Relaxed structures: Fm-3m Co2FeAl(110) on P31c Si3N4(10-10)

2 cells of Co2FeAl(110) on 1 of Si3N4(10-10), with [001] along [0001]; the film is strained by −0.5% and −3.0% in the plane and +1.9% along its normal. The learned potential PET-MAD placed the film on the substrate, for up to three pairs of terminations. DFT then relaxed up to 6 Å on each side of the interface, with the rest of the substrate held and the rest of the film rigid, and the same atoms of each slab alone.

The interface (12 Al, 24 Co, 12 Fe, 48 N and 36 Si atoms), relaxed in r2SCAN+rVV10:
132
Lattice="5.6136 0 0 0 7.7442 0 0 0 46.08" pbc="T T F"
N 0.843 6.242 7.099
N 1.518 1.291 7.283
N 2.784 3.973 7.68
Si 0.678 0.008 7.79
Si 1.839 5.329 7.982
Si 1.753 2.566 8.292
Si 4.159 3.574 8.95
N 0.137 2.799 9.187
N 5.445 0 9.333
N 3.015 2.407 9.489
N 1.544 5.553 9.656
N 4.273 5.07 9.854
Si 5.596 6.179 10.11
Si 5.58 1.431 10.378
Si 2.796 5.232 10.773
Si 2.785 2.238 11.139
N 1.443 1.181 11.351
N 4.348 1.651 11.639
N 2.494 3.848 11.743
N 0.181 6.541 11.797
N 2.994 6.516 11.892
Si 1.587 7.454 12.254
Si 4.447 6.429 12.839
Si 4.447 1.629 13.383
Si 2.806 4.094 13.411
N 4.337 4.9 13.656
N 3.025 2.452 13.94
N 1.644 0 13.961
N 4.45 0 13.961
N 0.218 2.452 13.982
N 1.53 4.9 14.266
Si 1.64 1.629 14.539
Si 5.612 4.094 14.51
Si 1.64 6.429 15.082
Si 4.447 7.431 15.66
N 0.218 6.5 16.074
N 3.025 6.536 16.095
N 5.298 3.872 16.196
N 1.53 1.687 16.272
N 4.337 1.158 16.577
Si 5.612 2.301 16.847
Si 5.612 5.221 17.231
Si 2.806 1.349 17.397
Si 2.806 6.173 17.781
N 1.53 5.03 18.051
N 2.491 0 18.432
N 4.337 5.559 18.357
N 0.218 2.664 18.534
N 3.025 2.628 18.555
Si 1.64 3.558 18.968
Si 4.447 2.557 19.546
Si 2.806 0.222 20.118
Si 4.447 5.501 20.089
N 4.337 1.028 20.362
N 3.025 6.324 20.646
N 1.644 3.872 20.667
N 4.45 3.872 20.667
N 0.218 6.324 20.688
N 1.53 1.028 20.973
Si 5.612 0.222 21.217
Si 1.64 5.501 21.245
Si 1.644 2.558 21.784
Si 4.443 3.557 22.373
N 0.229 2.64 22.774
N 3.018 2.658 22.812
N 5.311 0.005 22.918
N 1.526 5.557 22.965
N 4.328 5.036 23.278
Si 0.005 6.168 23.556
Si 0.03 1.366 23.936
Si 2.798 5.266 24.089
Si 2.788 2.311 24.504
N 1.515 1.166 24.832
N 4.386 1.811 25.041
N 2.449 3.911 25.124
N 3.025 6.558 25.213
N 0.223 6.45 25.25
Si 1.615 7.406 25.822
Si 4.423 6.436 26.219
Si 4.453 1.675 26.757
Si 2.709 4.069 26.807
N 4.515 0.051 27.245
N 2.996 2.429 27.272
N 4.113 5.065 27.266
Al 1.27 7.029 28.522
Co 2.588 1.24 28.815
Co 5.425 1.2 28.786
Al 1.17 3.153 28.785
Co 2.602 5.098 28.776
Co 5.358 5.086 28.777
Fe 4.078 3.117 28.902
Fe 3.955 7.032 28.93
Fe 1.214 1.208 30.798
Al 4.015 1.199 30.834
Co 5.423 3.145 30.822
Co 2.607 3.152 30.799
Fe 1.198 5.082 30.793
Al 4.01 5.089 30.835
Co 2.569 7.013 30.787
Co 5.455 7.013 30.754
Co 2.61 1.209 32.812
Co 5.418 1.211 32.812
Al 1.211 3.149 32.834
Fe 4.01 3.148 32.832
Co 2.608 5.089 32.811
Co 5.418 5.082 32.811
Al 1.199 7.019 32.834
Fe 4.016 7.019 32.815
Fe 1.207 1.213 34.829
Al 4.014 1.213 34.829
Co 2.611 3.149 34.829
Co 5.417 3.149 34.829
Fe 1.207 5.085 34.829
Al 4.014 5.085 34.829
Co 2.611 7.021 34.829
Co 5.417 7.021 34.829
Co 2.611 1.213 36.862
Co 5.417 1.213 36.862
Al 1.207 3.149 36.862
Fe 4.014 3.149 36.862
Co 2.611 5.085 36.862
Co 5.417 5.085 36.862
Al 1.207 7.021 36.862
Fe 4.014 7.021 36.862
Fe 1.207 1.213 38.896
Al 4.014 1.213 38.896
Co 2.611 3.149 38.896
Co 5.417 3.149 38.896
Fe 1.207 5.085 38.896
Al 4.014 5.085 38.896
Co 2.611 7.021 38.896
Co 5.417 7.021 38.896

The strained slab of Fm-3m Co2FeAl(110) alone (12 Al, 24 Co and 12 Fe atoms), relaxed in r2SCAN+rVV10:
48
Lattice="5.6136 0 0 0 7.7442 0 0 0 24" pbc="T T F"
Al 1.392 3.483 6.907
Al 1.392 7.355 6.907
Co 2.804 1.547 6.99
Co 5.594 1.547 6.99
Co 2.804 5.419 6.99
Co 5.594 5.419 6.99
Fe 4.199 3.483 7.061
Fe 4.199 7.355 7.061
Fe 1.392 1.547 8.972
Al 4.199 1.547 9.016
Co 2.788 3.483 8.983
Co 5.61 3.483 8.983
Fe 1.392 5.419 8.972
Al 4.199 5.419 9.016
Co 2.788 7.355 8.983
Co 5.61 7.355 8.983
Co 2.794 1.546 11.003
Co 5.605 1.546 11.002
Al 1.393 3.482 11.011
Fe 4.199 3.482 11.009
Co 2.794 5.418 11.003
Co 5.605 5.418 11.002
Al 1.393 7.354 11.011
Fe 4.199 7.354 11.009
Fe 1.393 1.545 13.017
Al 4.2 1.545 13.017
Co 2.796 3.481 13.017
Co 5.603 3.481 13.017
Fe 1.393 5.417 13.017
Al 4.2 5.417 13.017
Co 2.796 7.354 13.017
Co 5.603 7.354 13.017
Co 2.796 1.545 15.051
Co 5.603 1.545 15.051
Al 1.393 3.481 15.051
Fe 4.2 3.481 15.051
Co 2.796 5.417 15.051
Co 5.603 5.417 15.051
Al 1.393 7.354 15.051
Fe 4.2 7.354 15.051
Fe 1.393 1.545 17.084
Al 4.2 1.545 17.084
Co 2.796 3.481 17.084
Co 5.603 3.481 17.084
Fe 1.393 5.417 17.084
Al 4.2 5.417 17.084
Co 2.796 7.354 17.084
Co 5.603 7.354 17.084

The interface (12 Al, 24 Co, 12 Fe, 48 N and 36 Si atoms), relaxed in r2SCAN+rVV10:
132
Lattice="5.6136 0 0 0 7.7442 0 0 0 44.8" pbc="T T F"
Si 5.57 0.753 6.928
N 1.598 1.053 7.07
N 2.188 3.832 7.205
N 4.275 1.631 7.4
N 0.08 6.882 7.419
Si 2.639 2.337 7.552
N 2.951 6.314 7.776
Si 1.681 7.311 8.03
Si 2.659 4.718 8.52
Si 4.455 6.425 8.539
Si 4.406 1.581 9.218
N 4.346 4.861 9.215
N 2.893 2.305 9.369
N 0.167 2.429 9.707
N 1.585 7.73 9.7
N 4.462 7.704 9.713
N 1.467 4.974 9.833
Si 5.582 4.106 10.145
Si 1.6 1.611 10.231
Si 1.617 6.413 10.783
Si 4.442 7.4 11.386
N 0.223 6.506 11.805
N 3.018 6.502 11.782
N 5.298 3.872 11.877
N 1.53 1.687 11.952
N 4.337 1.158 12.257
Si 5.612 2.301 12.528
Si 5.612 5.221 12.912
Si 2.806 1.349 13.077
Si 2.806 6.173 13.461
N 1.53 5.03 13.732
N 4.337 5.559 14.037
N 2.491 0 14.113
N 3.025 2.628 14.235
N 0.218 2.664 14.214
Si 1.64 3.558 14.649
Si 4.447 2.557 15.227
Si 2.806 0.222 15.799
Si 4.447 5.501 15.77
N 4.337 1.028 16.043
N 1.644 3.872 16.348
N 4.45 3.872 16.348
N 3.025 6.324 16.327
N 0.218 6.324 16.369
N 1.53 1.028 16.653
Si 5.612 0.222 16.898
Si 1.64 5.501 16.926
Si 1.64 2.557 17.469
Si 4.447 3.558 18.048
N 0.218 2.628 18.461
N 3.025 2.664 18.482
N 5.298 0 18.584
N 1.53 5.559 18.659
N 4.337 5.03 18.964
Si 5.612 6.173 19.235
Si 5.612 1.349 19.619
Si 2.806 5.221 19.784
Si 2.806 2.301 20.168
N 1.53 1.158 20.439
N 4.329 1.67 20.724
N 2.503 3.888 20.839
N 0.224 6.516 20.919
N 3.036 6.501 20.937
Si 1.643 7.41 21.352
Si 4.454 6.453 21.937
Si 4.447 1.666 22.451
Si 2.807 4.146 22.538
N 4.328 4.97 22.835
N 4.481 0.029 23.044
N 3.025 2.477 22.98
N 0.204 2.552 22.974
N 1.636 7.728 23.04
Si 1.6 1.658 23.448
N 1.562 4.937 23.49
Si 5.612 4.145 23.692
Si 1.616 6.483 24.319
Si 4.541 7.412 24.742
N 1.515 1.727 25.144
N 5.209 3.827 25.334
N 2.964 6.93 25.343
N 0.249 6.578 25.364
N 4.388 1.185 25.585
Si 0.07 2.294 25.914
Si 2.71 0.897 26.018
Co 4.845 4.822 26.896
Fe 0.406 6.873 27.519
Al 3.116 6.721 27.622
Co 4.508 1.079 27.739
Co 1.672 4.868 27.848
Al 3.175 3.066 27.923
Co 1.742 1.108 27.955
Fe 0.315 2.968 28.107
Co 1.721 6.837 29.716
Co 4.529 6.848 29.653
Fe 3.145 1.023 29.848
Al 0.283 4.934 29.801
Fe 3.143 4.927 29.798
Al 0.293 1.01 29.867
Co 1.752 2.988 29.914
Co 4.517 2.959 29.932
Co 1.732 1.025 31.833
Co 1.73 4.915 31.813
Co 4.535 4.914 31.817
Fe 0.326 6.838 31.8
Al 3.138 6.841 31.786
Co 4.538 1.026 31.857
Fe 0.331 2.973 31.875
Al 3.131 2.97 31.896
Al 0.327 1.033 33.844
Fe 3.134 1.033 33.844
Co 1.731 2.969 33.844
Co 4.537 2.969 33.844
Al 0.327 4.905 33.844
Fe 3.134 4.905 33.844
Co 1.731 6.841 33.844
Co 4.537 6.841 33.844
Co 1.731 1.033 35.878
Co 4.537 1.033 35.878
Fe 0.327 2.969 35.878
Al 3.134 2.969 35.878
Co 1.731 4.905 35.878
Co 4.537 4.905 35.878
Fe 0.327 6.841 35.878
Al 3.134 6.841 35.878
Al 0.327 1.033 37.911
Fe 3.134 1.033 37.911
Co 1.731 2.969 37.911
Co 4.537 2.969 37.911
Al 0.327 4.905 37.911
Fe 3.134 4.905 37.911
Co 1.731 6.841 37.911
Co 4.537 6.841 37.911
